Relaxed crystal structures

Ba3InB9O18 (P63/m), relaxed in r2SCAN+rVV10:
{"group": "P6_3/m", "cell": {"a": 7.148, "c": 16.226}, "sites": [["Ba", "2a", 0, 0, 0.25], ["Ba", "4f", "1/3", "2/3", 0.1262], ["In", "2b", 0, 0, 0], ["B", "6h", 0.4939, 0.1146, 0.25], ["B", "12i", 0.1664, 0.4455, 0.5791], ["O", "6h", 0.0851, 0.4158, 0.25], ["O", "6h", 0.4561, 0.2898, 0.25], ["O", "12i", 0.005, 0.2428, 0.5807], ["O", "12i", 0.1204, 0.6151, 0.5779]]}

B6O (R-3m), relaxed in r2SCAN+rVV10:
{"group": "R-3m", "cell": {"a": 5.369, "c": 12.263}, "sites": [["B", "18h", 0.1105, 0.8895, 0.8874], ["B", "18h", 0.1753, 0.8247, 0.0263], ["O", "6c", 0, 0, 0.3785]]}

B7O4 (P-3m1), relaxed in r2SCAN+rVV10:
{"group": "P-3m1", "cell": {"a": 5.445, "c": 7.759}, "sites": [["B", "6i", 0.1093, 0.8907, 0.8204], ["B", "6i", 0.176, 0.824, 0.0404], ["B", "2d", "1/3", "2/3", 0.6668], ["O", "2d", "1/3", "2/3", 0.0697], ["O", "6i", 0.189, 0.811, 0.6707]]}

B2O3 (C2), relaxed in r2SCAN:
{"group": "C2", "cell": {"a": 7.543, "b": 4.358, "c": 18.34, "beta": 105.27}, "sites": [["B", "4c", 0.1341, 0.1146, 0.0583], ["B", "4c", 0.2635, 0.6147, 0.1179], ["B", "4c", 0.5297, 0.617, 0.235], ["B", "4c", 0.6648, 0.1161, 0.2914], ["B", "4c", 0.8475, 0.773, 0.3935], ["B", "4c", 0.5814, 0.8692, 0.4484], ["O", "2a", 0, -0.0055, 0], ["O", "4c", 0.152, 0.4251, 0.0664], ["O", "4c", 0.2466, 0.9251, 0.1094], ["O", "4c", 0.3953, 0.4947, 0.1771], ["O", "4c", 0.541, 0.9276, 0.2447], ["O", "4c", 0.6537, 0.4288, 0.2825], ["O", "4c", 0.8185, 0.0073, 0.3423], ["O", "4c", 0.7335, 0.7169, 0.4391], ["O", "4c", 0.0085, 0.6115, 0.4027], ["O", "2b", 0, 0.2473, 0.5]]}
